Relaxed point defects in CdGeP2 (I-42d)

Each is one defect in a periodic cell, named by the atoms that it adds and removes. Nearby atoms may have rearranged, and its site needn't be the most stable one. Unless it was free, the lattice is the bulk crystal's, which may come from another functional.

One interstitial P atom (Cd12Ge12P25, charge -2, atomic moments summing to 0.5 μB), relaxed in r2SCAN+rVV10:
49
Lattice="2.8703 -8.6108 -5.3928 2.8703 8.6108 -5.3928 8.6108 -2.8703 5.3928" pbc="T T T"
Cd 5.722 -0.104 -10.592
Cd 5.655 -2.589 -8.104
Ge 8.65 -0.029 -8.028
P 4.439 -4.564 -6.88
P 4.337 1.355 -6.677
P 7.221 -1.229 -6.634
Cd 3.095 -2.761 -5.712
Ge 5.765 -5.758 -5.393
Ge 5.754 0.063 -5.381
Cd 8.744 -2.885 -5.346
Cd 2.903 2.872 -5.272
Cd 8.653 2.889 -5.32
Ge 5.747 5.713 -5.348
P 6.965 -4.255 -4.057
P 4.469 -1.376 -4.058
P 4.554 -7.216 -4.016
P 12.487 -4.214 -4.016
P 10.152 -1.247 -3.983
P 6.909 1.563 -4.049
P 4.431 4.404 -3.944
P 9.973 -7.246 -3.74
Cd 2.905 -5.734 -2.73
Ge 5.688 -2.861 -2.707
Ge 11.476 -2.653 -2.7
Cd 2.899 0.116 -2.688
Cd 8.39 0.147 -2.604
Ge 5.719 2.987 -2.638
Cd 8.527 -5.574 -2.55
Cd 8.692 5.534 -2.517
P 10.581 1.432 -1.9
P 10.072 -3.958 -1.353
P 7.176 -7.352 -1.294
P 4.312 -4.135 -1.318
P 1.553 -1.555 -1.328
P 7.101 -1.644 -1.326
P 4.377 1.618 -1.281
P 10.076 -9.952 -1.233
P 7.227 3.938 -1.17
Ge 8.058 1.832 -0.423
Ge 8.648 -8.595 0.008
Ge 8.587 -2.835 0.007
P 10.224 2.462 -0.042
Cd 5.647 -0.127 0.182
P 10.183 -7.15 1.037
P 7.493 -4.341 1.37
P 9.792 -1.384 1.361
P 4.13 -1.599 1.529
Ge 9.054 -5.719 2.452
Ge 8.521 -0.031 2.77

One interstitial Cd atom (Cd13Ge12P24, charge +2), relaxed in r2SCAN+rVV10:
49
Lattice="2.8703 -8.6108 -5.3928 2.8703 8.6108 -5.3928 8.6108 -2.8703 5.3928" pbc="T T T"
Cd 5.753 -0.02 -10.763
Cd 5.738 -2.894 -8.112
Cd 5.727 2.889 -8.077
P 4.251 -4.444 -6.755
P 7.154 -1.25 -6.799
P 4.316 1.23 -6.756
Ge 5.598 -5.714 -5.407
Cd 8.61 -2.753 -5.415
Ge 5.746 -0.016 -5.433
Ge 11.482 -0.005 -5.365
Cd 2.89 2.83 -5.405
Cd 2.867 -2.861 -5.34
Cd 8.613 -5.739 -5.188
P 4.524 -1.433 -4.051
P 7.006 1.406 -4.099
P 4.474 4.318 -4.093
P 4.455 -7.173 -4.032
P 6.894 -4.269 -4.03
P 12.748 -4.302 -4.034
P 10.242 -1.441 -4.031
Ge 5.741 2.859 -2.851
Cd 2.814 -0.101 -2.768
Ge 5.727 -8.601 -2.719
Ge 11.488 -2.876 -2.705
Cd 8.624 0.019 -2.723
Ge 5.72 -2.806 -2.626
Cd 8.609 -5.723 -2.396
P 7.232 -1.612 -1.356
P 4.224 1.642 -1.433
P 10.107 1.579 -1.385
P 7.257 4.088 -1.438
P 10.043 -9.872 -1.292
P 7.144 -7.411 -1.307
P 4.308 -4.111 -1.34
P 10.086 -4.066 -1.282
P 1.418 -1.628 -1.341
Cd 5.749 -5.722 0.003
Ge 2.861 -2.871 -0.029
Ge 8.609 -2.855 0.041
Cd 5.743 -0.105 -0.008
Ge 8.757 2.837 -0.029
P 4.082 -1.431 1.339
P 9.86 -7.171 1.351
P 7.356 -4.303 1.359
P 9.866 -1.415 1.368
P 7.459 1.403 1.36
Cd 5.79 -2.762 2.628
Ge 8.624 -5.74 2.682
Ge 8.62 -0.065 2.772

One interstitial Ge atom (Cd12Ge13P24, charge +4), loosely relaxed in r2SCAN+rVV10:
49
Lattice="2.8703 -8.6108 -5.3928 2.8703 8.6108 -5.3928 8.6108 -2.8703 5.3928" pbc="T T T"
Cd 5.746 -2.9 -8.135
Cd 5.703 2.896 -8.082
P 4.217 -4.412 -6.784
P 7.127 -1.218 -6.842
P 4.309 1.236 -6.747
Ge 5.535 -5.708 -5.438
Cd 8.615 -2.616 -5.435
Ge 5.753 -0.003 -5.44
Ge 11.475 0.02 -5.352
Cd 2.88 2.815 -5.407
Cd 2.888 8.57 -5.367
Cd 2.872 -2.837 -5.308
Ge 8.609 -5.743 -5.191
P 6.967 -4.29 -4.194
P 7.032 1.406 -4.119
P 4.468 4.313 -4.115
P 4.434 -7.156 -4.041
P 12.739 -4.299 -4.02
P 4.594 -1.464 -4.037
P 10.251 -1.414 -4.011
Ge 5.747 2.854 -2.907
Cd 2.85 -0.117 -2.77
Ge 5.71 -8.576 -2.744
Ge 11.486 -2.866 -2.697
Cd 8.63 0.047 -2.718
Ge 5.77 -2.825 -2.593
Cd 8.632 -5.732 -2.38
P 4.335 -4.137 -1.36
P 7.293 -1.635 -1.364
P 10.125 1.582 -1.38
P 10.013 -9.881 -1.255
P 7.147 -7.413 -1.339
P 10.082 -4.061 -1.279
P 1.434 -1.625 -1.345
P 4.33 1.723 -1.322
P 7.149 4 -1.311
Ge 2.872 -2.892 -0.058
Cd 5.778 -5.721 -0.009
Cd 5.726 -0.26 -0.004
Ge 8.796 2.835 -0.025
Ge 8.608 -2.87 0.091
P 7.376 1.402 1.221
P 9.855 -7.148 1.354
P 7.323 -4.308 1.398
P 4.045 -1.474 1.369
P 9.85 -1.382 1.407
Ge 8.628 -5.729 2.689
Cd 5.763 -2.76 2.663
Ge 8.569 -0.076 2.818

One interstitial Ge atom (Cd12Ge13P24, charge +2), relaxed in r2SCAN+rVV10:
49
Lattice="2.8703 -8.6108 -5.3928 2.8703 8.6108 -5.3928 8.6108 -2.8703 5.3928" pbc="T T T"
Cd 5.752 -0.02 -10.758
Cd 5.746 -2.919 -8.097
Cd 5.719 2.898 -8.07
P 7.144 -1.255 -6.792
P 4.313 1.229 -6.763
P 4.269 -4.477 -6.746
Ge 5.617 -5.729 -5.375
Cd 8.635 -2.73 -5.425
Ge 5.74 -0.011 -5.434
Ge 11.491 -0.012 -5.359
Ge 8.62 -5.724 -5.259
Cd 2.882 -2.877 -5.348
P 4.514 -1.422 -4.054
P 7.026 1.402 -4.115
P 4.466 4.31 -4.116
P 4.45 -7.174 -4.012
P 6.979 -4.316 -4.015
P 12.758 -4.313 -4.017
P 10.248 -1.434 -4.014
Ge 5.75 2.855 -2.886
Cd 2.822 -0.072 -2.767
Ge 5.723 -8.603 -2.705
Ge 11.488 -2.886 -2.702
Ge 5.717 -2.81 -2.671
Cd 8.617 0.013 -2.704
Cd 8.603 -5.732 -2.364
P 4.311 -4.097 -1.358
P 7.211 -1.619 -1.36
P 10.081 1.602 -1.373
P 4.267 1.663 -1.419
P 7.233 4.079 -1.434
P 10.049 -9.873 -1.299
P 7.136 -7.421 -1.284
P 10.089 -4.07 -1.273
P 1.423 -1.617 -1.348
Cd 5.744 -5.704 -0.011
Ge 2.862 -2.864 -0.035
Ge 8.616 -2.85 0.028
Cd 5.719 -0.121 -0.005
Cd 11.492 -0.033 -0.044
Ge 8.731 2.843 0.008
P 7.362 -4.302 1.343
P 9.856 -7.165 1.356
P 4.072 -1.442 1.361
P 9.874 -1.408 1.354
P 7.358 1.451 1.391
Cd 5.797 -2.78 2.626
Ge 8.618 -5.728 2.683
Ge 8.623 -0.066 2.745

One interstitial Ge atom (Cd12Ge13P24, charge +3, atomic moments summing to 0.6 μB), relaxed in r2SCAN+rVV10:
49
Lattice="2.8703 -8.6108 -5.3928 2.8703 8.6108 -5.3928 8.6108 -2.8703 5.3928" pbc="T T T"
Cd 5.753 -0.028 -10.757
Cd 5.747 -2.908 -8.12
Cd 5.709 2.901 -8.078
P 4.243 -4.442 -6.767
P 7.137 -1.238 -6.818
P 4.312 1.234 -6.756
Ge 5.574 -5.713 -5.404
Cd 8.619 -2.679 -5.426
Ge 5.746 -0.009 -5.439
Ge 11.483 0.006 -5.361
Cd 2.877 -2.857 -5.329
Ge 8.611 -5.733 -5.229
P 6.969 -4.304 -4.095
P 7.032 1.402 -4.121
P 4.469 4.31 -4.118
P 4.441 -7.164 -4.027
P 12.747 -4.306 -4.019
P 4.552 -1.441 -4.045
P 10.251 -1.425 -4.018
Ge 5.75 2.851 -2.9
Cd 2.839 -0.094 -2.762
Ge 5.717 -8.588 -2.724
Ge 11.487 -2.874 -2.699
Cd 8.624 0.025 -2.713
Ge 5.743 -2.815 -2.632
Cd 8.629 -5.739 -2.382
P 4.322 -4.116 -1.361
P 7.25 -1.624 -1.357
P 10.102 1.588 -1.378
P 4.296 1.695 -1.373
P 7.193 4.036 -1.375
P 10.033 -9.877 -1.28
P 7.142 -7.411 -1.315
P 10.084 -4.066 -1.278
P 1.428 -1.618 -1.343
Cd 5.761 -5.708 -0.011
Ge 2.868 -2.877 -0.047
Cd 5.726 -0.184 0.003
Cd 11.49 -0.047 -0.028
Ge 8.764 2.833 -0.006
Ge 8.61 -2.863 0.062
P 7.37 1.427 1.316
P 9.851 -7.155 1.353
P 7.34 -4.304 1.377
P 4.059 -1.456 1.365
P 9.866 -1.403 1.381
Ge 8.623 -5.728 2.69
Cd 5.774 -2.771 2.652
Ge 8.601 -0.073 2.777

One interstitial Ge atom (Cd12Ge13P24, charge +1, atomic moments summing to 0.5 μB), loosely relaxed in r2SCAN+rVV10:
49
Lattice="2.8703 -8.6108 -5.3928 2.8703 8.6108 -5.3928 8.6108 -2.8703 5.3928" pbc="T T T"
Cd 5.753 -2.933 -8.079
Ge 8.583 -0.002 -8.086
P 7.148 -1.267 -6.765
P 4.318 1.246 -6.775
P 4.293 -4.497 -6.721
Cd 2.88 -8.606 -5.378
Ge 5.668 -5.737 -5.353
Cd 2.908 -2.862 -5.365
Cd 8.62 -2.778 -5.391
Ge 5.731 -0.002 -5.433
Ge 11.488 -0.014 -5.366
Ge 5.704 5.746 -5.419
Ge 8.612 -5.807 -5.263
P 7.042 1.408 -4.136
P 4.459 4.293 -4.102
P 4.455 -7.171 -4.006
P 7.014 -4.347 -3.969
P 12.791 -4.304 -4.01
P 4.482 -1.374 -4.045
P 10.25 -1.44 -4.016
Ge 5.75 2.832 -2.878
Cd 2.786 -0.038 -2.769
Cd 2.861 -5.688 -2.676
Ge 11.5 -2.887 -2.706
Ge 5.708 -2.793 -2.698
Cd 8.611 0.011 -2.7
Cd 8.636 -5.762 -2.384
P 4.291 -4.051 -1.355
P 1.413 -1.606 -1.355
P 7.203 -1.607 -1.351
P 4.267 1.622 -1.421
P 10.087 1.615 -1.393
P 7.222 4.057 -1.413
P 10.037 -9.87 -1.324
P 7.133 -7.415 -1.283
P 10.092 -4.068 -1.28
Cd 11.483 -0.023 -0.054
Cd 5.739 -5.671 -0.038
Ge 8.612 -2.837 0.014
Cd 5.714 -0.149 0.017
Ge 8.745 2.858 0.008
P 9.867 -7.158 1.332
P 7.365 -4.285 1.337
P 9.856 -1.391 1.337
P 4.051 -1.455 1.372
P 7.374 1.453 1.372
Cd 5.766 -2.811 2.649
Ge 8.625 -5.724 2.664
Ge 8.624 -0.038 2.739

P in place of one Cd atom (Cd11Ge12P25, charge +1), loosely relaxed in r2SCAN+rVV10:
48
Lattice="2.8703 -8.6108 -5.3928 2.8703 8.6108 -5.3928 8.6108 -2.8703 5.3928" pbc="T T T"
Cd 5.804 -2.838 -8.156
Ge 8.511 -0.09 -8.155
Cd 5.644 2.837 -8.201
P 4.298 -4.458 -6.829
P 7.151 -1.275 -6.691
P 4.306 1.279 -6.706
Ge 5.65 -5.786 -5.509
Cd 8.603 -2.939 -5.378
Ge 5.714 -0.003 -5.365
Ge 5.877 5.609 -5.35
Cd 2.859 2.862 -5.312
Cd 8.607 2.891 -5.322
P 4.249 -7.382 -4.254
P 12.947 -4.118 -4.199
P 6.885 -4.386 -4.091
P 10.181 -1.393 -4.072
P 4.45 -1.447 -4.019
P 6.991 1.411 -4.015
P 4.549 4.262 -4.012
Ge 11.544 -2.753 -2.775
Cd 8.596 -5.707 -2.742
Ge 5.729 -2.903 -2.716
Ge 5.759 2.829 -2.659
Cd 2.825 -0.047 -2.628
Cd 8.585 -0.02 -2.647
P 7.031 -7.279 -1.465
P 10.103 -4.095 -1.451
P 4.319 -4.227 -1.42
P 7.158 -1.668 -1.33
P 4.305 1.581 -1.328
P 10.087 1.604 -1.346
P 7.215 4.106 -1.345
P 10.034 -9.754 -1.09
P 1.485 -1.663 -1.101
Ge 8.443 -8.452 -0.028
Cd 11.481 -5.727 -0.041
Ge 8.651 -2.887 -0.023
Cd 5.78 0.008 0.043
Ge 8.703 2.898 -0.043
P 9.799 -7.089 1.326
P 7.382 -4.265 1.389
P 4.182 -1.475 1.403
P 9.844 -1.462 1.397
P 7.425 1.498 1.366
Ge 8.569 -0.022 2.73
Ge 8.631 -5.682 2.761
Cd 5.848 -2.794 2.832
P 8.649 -2.933 5.137

Cd in place of one P atom (Cd13Ge12P23, charge -1), relaxed in r2SCAN+rVV10:
48
Lattice="2.8703 -8.6108 -5.3928 2.8703 8.6108 -5.3928 8.6108 -2.8703 5.3928" pbc="T T T"
Cd 5.838 -2.765 -8.2
Cd 5.461 2.836 -7.953
Ge 8.59 -0.019 -7.914
P 4.344 -4.349 -6.902
P 7.23 -1.377 -6.61
P 4.255 1.117 -6.608
Ge 5.745 -5.629 -5.539
Cd 2.925 -2.861 -5.416
Cd 14.133 -2.847 -5.44
Cd 2.855 2.879 -5.362
Cd 8.739 -2.906 -5.282
Ge 5.789 -0.082 -5.34
Cd 4.417 -7.157 -4.069
P 7.035 -4.305 -4.071
P 12.674 -4.329 -4.077
P 7.057 1.42 -4.088
P 4.531 4.299 -4.098
P 4.487 -1.444 -3.985
P 10.319 -1.42 -3.98
Ge 5.805 2.868 -2.771
Cd 8.548 -5.809 -2.688
Ge 5.771 -2.921 -2.733
Ge 11.474 -2.935 -2.666
Cd 2.874 0.045 -2.657
Cd 8.622 -0.016 -2.682
P 10.014 -9.806 -1.447
P 4.315 -4.199 -1.421
P 10.059 1.641 -1.354
P 4.348 1.724 -1.42
P 7.209 4.135 -1.392
P 7.257 -7.469 -1.253
P 10.001 -4.155 -1.347
P 1.415 -1.567 -1.291
P 7.145 -1.633 -1.342
Cd 5.815 -5.764 -0.043
Ge 2.895 -2.887 -0.044
Ge 8.605 -2.856 -0.009
Cd 5.663 0.013 -0.038
Ge 8.577 2.852 -0.025
Ge 8.72 -8.606 0.071
P 7.345 -4.269 1.337
P 4.035 -1.394 1.312
P 7.312 1.42 1.296
P 9.899 -7.086 1.398
P 9.845 -1.421 1.353
Cd 5.689 -2.812 2.607
Ge 8.608 -5.674 2.705
Ge 8.615 0.064 2.659

Cd in place of one P atom (Cd13Ge12P23, charge -3), loosely relaxed in r2SCAN+rVV10:
48
Lattice="2.8703 -8.6108 -5.3928 2.8703 8.6108 -5.3928 8.6108 -2.8703 5.3928" pbc="T T T"
Cd 5.85 -2.811 -8.18
Ge 8.708 -0.201 -8.025
P 4.347 -4.369 -6.84
P 4.336 1.202 -6.715
P 7.232 -1.38 -6.617
Ge 5.736 -5.687 -5.484
Cd 13.712 -2.592 -5.397
Ge 5.767 -0.053 -5.38
Cd 8.675 -2.951 -5.264
Cd 4.598 -7.642 -4.415
P 7.084 1.412 -4.108
P 4.566 4.324 -4.118
P 12.666 -4.362 -4.034
P 6.993 -4.342 -4.009
P 10.292 -1.465 -4.027
P 4.471 -1.443 -4.012
Cd 2.883 -6.037 -3.051
Ge 5.85 2.879 -2.79
Cd 8.801 5.397 -2.811
Cd 8.594 -5.823 -2.664
Ge 5.728 -2.91 -2.699
Cd 8.675 0.008 -2.684
Ge 11.478 -2.925 -2.64
Cd 2.925 0.056 -2.604
P 9.83 -9.738 -1.693
P 4.123 -4.113 -1.506
P 10.118 1.692 -1.397
P 4.418 1.762 -1.408
P 7.123 -7.426 -1.325
P 10.021 -4.143 -1.311
P 7.153 -1.62 -1.349
P 7.224 4.103 -1.341
P 1.497 -1.014 -0.802
Cd 5.658 -5.671 -0.176
Ge 8.625 -8.596 -0.045
Ge 8.588 -2.867 0.008
Ge 2.897 -2.703 0.019
Cd 5.644 -0.02 0.021
Cd 11.501 0.025 -0.041
Ge 8.612 2.795 -0.023
Cd 11.443 -5.826 0.064
P 7.516 -4.508 1.215
P 9.896 -1.437 1.339
P 7.354 1.395 1.313
P 9.817 -7.271 1.377
P 4.313 -1.638 1.489
Ge 8.668 0.038 2.665
Ge 8.94 -5.611 2.823

Cd in place of one P atom (Cd13Ge12P23, charge -2, atomic moments summing to 0.4 μB), relaxed in r2SCAN+rVV10:
48
Lattice="2.8703 -8.6108 -5.3928 2.8703 8.6108 -5.3928 8.6108 -2.8703 5.3928" pbc="T T T"
Cd 5.836 -2.765 -8.203
Ge 8.578 -0.022 -7.985
Cd 5.508 2.862 -7.982
P 4.339 -4.347 -6.902
P 7.233 -1.365 -6.629
P 4.259 1.142 -6.619
Ge 5.715 -5.634 -5.512
Cd 2.913 -2.877 -5.396
Cd 14.199 -2.867 -5.418
Ge 5.783 -0.078 -5.359
Cd 2.87 2.893 -5.36
Cd 8.734 -2.892 -5.291
P 7.036 -4.292 -4.078
P 12.672 -4.324 -4.087
P 7.06 1.415 -4.093
P 4.548 4.316 -4.1
Cd 4.38 -7.119 -4.042
P 4.486 -1.436 -3.986
P 10.325 -1.42 -3.989
Ge 5.81 2.868 -2.77
Cd 8.533 -5.807 -2.683
Ge 5.76 -2.928 -2.727
Ge 11.48 -2.93 -2.664
Cd 8.63 -0.016 -2.683
Cd 2.872 0.057 -2.646
P 10.041 -9.84 -1.435
P 4.292 -4.177 -1.401
P 4.341 1.742 -1.411
P 7.211 4.126 -1.381
P 7.233 -7.484 -1.28
P 10.002 -4.156 -1.345
P 1.41 -1.562 -1.304
P 7.141 -1.628 -1.345
P 10.052 1.644 -1.341
Cd 5.803 -5.772 -0.079
Ge 8.722 -8.609 0.04
Ge 8.599 -2.855 -0.01
Ge 2.915 -2.841 -0.032
Cd 5.632 0.002 -0.029
Ge 8.563 2.839 -0.002
P 7.345 -4.288 1.314
P 9.843 -1.416 1.347
P 7.294 1.402 1.309
P 9.873 -7.102 1.399
P 4.085 -1.433 1.375
Cd 5.732 -2.851 2.633
Ge 8.608 -5.684 2.696
Ge 8.606 0.052 2.669

Cd in place of one P atom (Cd13Ge12P23, charge -4, atomic moments summing to 0.5 μB), relaxed in r2SCAN+rVV10:
48
Lattice="2.8703 -8.6108 -5.3928 2.8703 8.6108 -5.3928 8.6108 -2.8703 5.3928" pbc="T T T"
Cd 5.885 -2.79 -8.235
Ge 8.694 -0.199 -8.039
P 4.36 -4.343 -6.877
P 4.322 1.178 -6.692
P 7.22 -1.372 -6.612
Ge 5.76 -5.66 -5.524
Cd 2.904 2.905 -5.419
Cd 2.837 -2.974 -5.316
Cd 8.721 -2.922 -5.302
Cd 13.689 -2.462 -5.308
Ge 5.739 -0.076 -5.346
Cd 4.606 -7.552 -4.389
P 4.599 4.334 -4.16
P 7.052 -4.332 -4.076
P 7.069 1.402 -4.1
P 12.665 -4.332 -4.045
P 4.452 -1.473 -3.958
P 10.301 -1.448 -4.009
Cd 2.853 -6.014 -3.025
Ge 5.834 2.889 -2.802
Cd 8.582 -5.829 -2.677
Ge 5.741 -3.006 -2.708
Cd 8.645 -0.007 -2.662
Ge 11.461 -2.938 -2.627
Cd 2.862 0.039 -2.584
P 9.82 -9.732 -1.708
P 4.265 -4.319 -1.519
P 4.412 1.74 -1.429
P 10.118 1.687 -1.393
P 7.235 4.098 -1.359
P 7.162 -7.471 -1.332
P 10.009 -4.165 -1.301
P 7.133 -1.667 -1.346
P 1.413 -0.899 -0.731
Ge 2.866 -2.711 -0.168
Cd 5.783 -5.746 -0.125
Ge 8.666 -8.596 -0.03
Ge 8.576 -2.883 0.024
Cd 5.629 -0.041 0.026
Ge 8.621 2.801 -0.028
P 7.53 -4.491 1.293
P 9.889 -1.43 1.322
P 7.354 1.396 1.301
P 9.795 -7.231 1.422
P 4.223 -1.653 1.414
Cd 5.868 -3.16 2.529
Ge 8.666 0.036 2.66
Ge 8.974 -5.557 2.923

Cd in place of one Ge atom (Cd13Ge11P24, charge -2), relaxed in r2SCAN+rVV10:
48
Lattice="2.8703 -8.6108 -5.3928 2.8703 8.6108 -5.3928 8.6108 -2.8703 5.3928" pbc="T T T"
Cd 5.724 -0.002 -10.737
Cd 5.766 -2.882 -8.157
Cd 5.699 2.862 -8.132
P 7.243 -1.295 -6.909
P 4.314 -4.487 -6.757
P 4.191 1.321 -6.85
Ge 5.749 -5.743 -5.408
Cd 2.883 -2.872 -5.372
Cd 8.529 -2.833 -5.437
Cd 5.734 -0.001 -5.407
Ge 11.43 0.005 -5.402
Cd 2.874 2.843 -5.394
Ge 5.762 5.694 -5.397
Cd 8.632 2.819 -5.303
P 4.521 -7.182 -4.055
P 10.13 -1.408 -4.094
P 4.527 4.261 -4.057
P 6.973 -4.303 -4.045
P 12.682 -4.27 -4.004
P 4.427 -1.54 -3.936
P 7.061 1.483 -3.907
Ge 5.79 -8.685 -2.772
Cd 8.606 -5.727 -2.698
Ge 5.672 -2.939 -2.666
Ge 11.406 -2.782 -2.73
Cd 2.883 -0.036 -2.655
Ge 5.827 2.906 -2.672
Ge 11.488 2.865 -2.675
Cd 8.611 5.744 -2.69
Cd 8.634 0.038 -2.619
P 7.162 -7.373 -1.388
P 10.055 -4.112 -1.352
P 7.192 -1.686 -1.37
P 4.326 1.66 -1.371
P 10.04 -9.844 -1.331
P 4.306 -4.224 -1.302
P 1.426 -1.642 -1.294
P 10.071 1.657 -1.274
P 7.178 4.175 -1.28
Cd 5.797 0.014 -0.086
Ge 8.62 -2.887 0.007
Ge 8.613 2.911 0.013
P 9.819 -7.158 1.31
P 4.204 -1.446 1.253
P 7.366 1.441 1.339
P 7.38 -4.304 1.373
P 9.864 -1.449 1.374
Ge 8.612 -0.001 2.694

Cd in place of one Ge atom (Cd13Ge11P24, charge -1, atomic moments summing to 0.6 μB), relaxed in r2SCAN+rVV10:
48
Lattice="2.8703 -8.6108 -5.3928 2.8703 8.6108 -5.3928 8.6108 -2.8703 5.3928" pbc="T T T"
Cd 5.726 0.003 -10.749
Cd 5.736 -2.911 -8.174
P 7.212 -1.291 -6.949
P 4.22 1.319 -6.89
P 4.308 -4.488 -6.751
Ge 5.753 -5.737 -5.409
Cd 2.875 -2.882 -5.367
Cd 8.509 -2.812 -5.43
Cd 5.751 -0.002 -5.366
Ge 11.44 0.001 -5.406
Cd 2.885 2.827 -5.381
Ge 5.763 5.7 -5.39
Cd 8.648 2.834 -5.315
P 4.526 -7.184 -4.07
P 10.134 -1.4 -4.088
P 4.535 4.25 -4.058
P 6.975 -4.293 -4.047
P 12.691 -4.276 -4.022
P 4.413 -1.537 -3.941
P 7.063 1.52 -3.917
Ge 5.796 -8.671 -2.782
Cd 2.865 -5.734 -2.764
Cd 8.6 -5.726 -2.699
Ge 5.674 -2.931 -2.663
Ge 11.404 -2.815 -2.735
Ge 11.485 2.861 -2.666
Cd 2.876 -0.041 -2.642
Cd 8.622 0.029 -2.625
Ge 5.817 2.912 -2.639
P 7.161 -7.372 -1.383
P 7.188 -1.682 -1.369
P 4.324 1.653 -1.361
P 10.043 -9.848 -1.335
P 4.307 -4.214 -1.303
P 10.051 -4.118 -1.348
P 1.423 -1.648 -1.288
P 10.057 1.643 -1.282
P 7.18 4.192 -1.271
Cd 5.796 0.011 -0.074
Ge 8.626 -2.88 0.011
Ge 8.601 2.903 0.025
P 9.816 -7.163 1.32
P 4.206 -1.452 1.262
P 7.358 1.438 1.347
P 7.386 -4.302 1.37
P 9.871 -1.451 1.381
Cd 5.749 -2.869 2.7
Ge 8.611 0 2.696

Ge in place of one Cd atom (Cd11Ge13P24, charge +2), relaxed in r2SCAN+rVV10:
48
Lattice="2.8703 -8.6108 -5.3928 2.8703 8.6108 -5.3928 8.6108 -2.8703 5.3928" pbc="T T T"
Cd 5.77 -2.865 -8.072
Ge 8.573 -0.07 -8.073
Cd 5.697 2.892 -8.086
P 4.292 -4.493 -6.763
P 7.165 -1.278 -6.68
P 4.325 1.256 -6.724
Ge 5.705 -5.767 -5.454
Ge 5.724 -0.005 -5.369
Cd 2.893 2.887 -5.398
Cd 8.572 -2.951 -5.341
Ge 11.461 -0.025 -5.343
Ge 5.726 5.772 -5.336
P 4.371 -7.255 -4.097
P 12.841 -4.228 -4.1
P 6.988 1.441 -4.054
P 6.904 -4.385 -4.006
P 10.203 -1.459 -4.041
P 4.462 -1.445 -4.04
P 4.486 4.314 -4.03
Cd 8.61 -5.746 -2.701
Ge 5.712 -2.868 -2.698
Ge 11.515 -2.814 -2.705
Cd 2.884 0.031 -2.707
Cd 8.584 0 -2.707
Ge 5.749 2.867 -2.706
Cd 8.612 5.703 -2.703
P 7.188 -7.405 -1.378
P 4.242 -4.075 -1.355
P 10.081 -4.123 -1.404
P 7.17 -1.632 -1.362
P 10.061 1.61 -1.376
P 10.124 -9.949 -1.292
P 1.354 -1.514 -1.296
P 4.32 1.617 -1.345
P 7.175 4.109 -1.334
Ge 8.637 -2.868 -0.058
Ge 8.656 2.867 -0.052
Cd 5.722 -5.745 -0.031
Cd 11.476 -5.736 -0.015
Cd 5.792 0.029 0.008
P 9.847 -7.141 1.349
P 7.353 -4.285 1.283
P 9.889 -1.449 1.303
P 4.147 -1.41 1.366
P 7.419 1.464 1.376
Ge 8.548 -5.704 2.667
Ge 8.674 -0.036 2.663
Ge 8.607 -2.87 5.39

Ge in place of one Cd atom (Cd11Ge13P24, charge +1, atomic moments summing to 0.5 μB), relaxed in r2SCAN+rVV10:
48
Lattice="2.8703 -8.6108 -5.3928 2.8703 8.6108 -5.3928 8.6108 -2.8703 5.3928" pbc="T T T"
Cd 5.777 -2.852 -8.104
Ge 8.559 -0.051 -8.103
Cd 5.7 2.861 -8.119
P 4.301 -4.481 -6.779
P 7.165 -1.264 -6.697
P 4.31 1.26 -6.717
Ge 5.69 -5.773 -5.45
Cd 8.594 -2.922 -5.365
Ge 5.724 -0.004 -5.372
Ge 11.41 0.058 -5.384
Cd 2.873 2.875 -5.363
Cd 8.602 2.868 -5.377
Ge 5.797 5.691 -5.37
P 4.363 -7.278 -4.133
P 6.926 -4.364 -4.051
P 12.833 -4.211 -4.101
P 10.208 -1.428 -4.051
P 4.47 -1.448 -4.034
P 6.985 1.429 -4.032
P 4.509 4.296 -4.031
Cd 8.605 -5.733 -2.709
Ge 5.731 -2.889 -2.706
Ge 11.509 -2.815 -2.718
Cd 2.867 -0.002 -2.683
Cd 8.595 -0.004 -2.683
Ge 5.746 2.858 -2.689
P 7.12 -7.343 -1.394
P 4.308 -4.157 -1.373
P 10.072 -4.11 -1.394
P 10.066 1.617 -1.354
P 10.041 -9.826 -1.27
P 1.457 -1.629 -1.265
P 7.167 -1.644 -1.348
P 4.309 1.609 -1.34
P 7.187 4.111 -1.341
Cd 11.479 -5.736 -0.018
Ge 8.625 -2.879 -0.026
Cd 5.771 0.01 0.015
Ge 8.659 2.886 -0.029
P 9.841 -7.141 1.344
P 7.366 -4.291 1.344
P 9.861 -1.451 1.351
P 4.142 -1.437 1.366
P 7.401 1.47 1.358
Ge 8.601 -5.715 2.703
Cd 5.765 -2.863 2.726
Ge 8.622 -0.01 2.684
Ge 8.601 -2.885 5.255
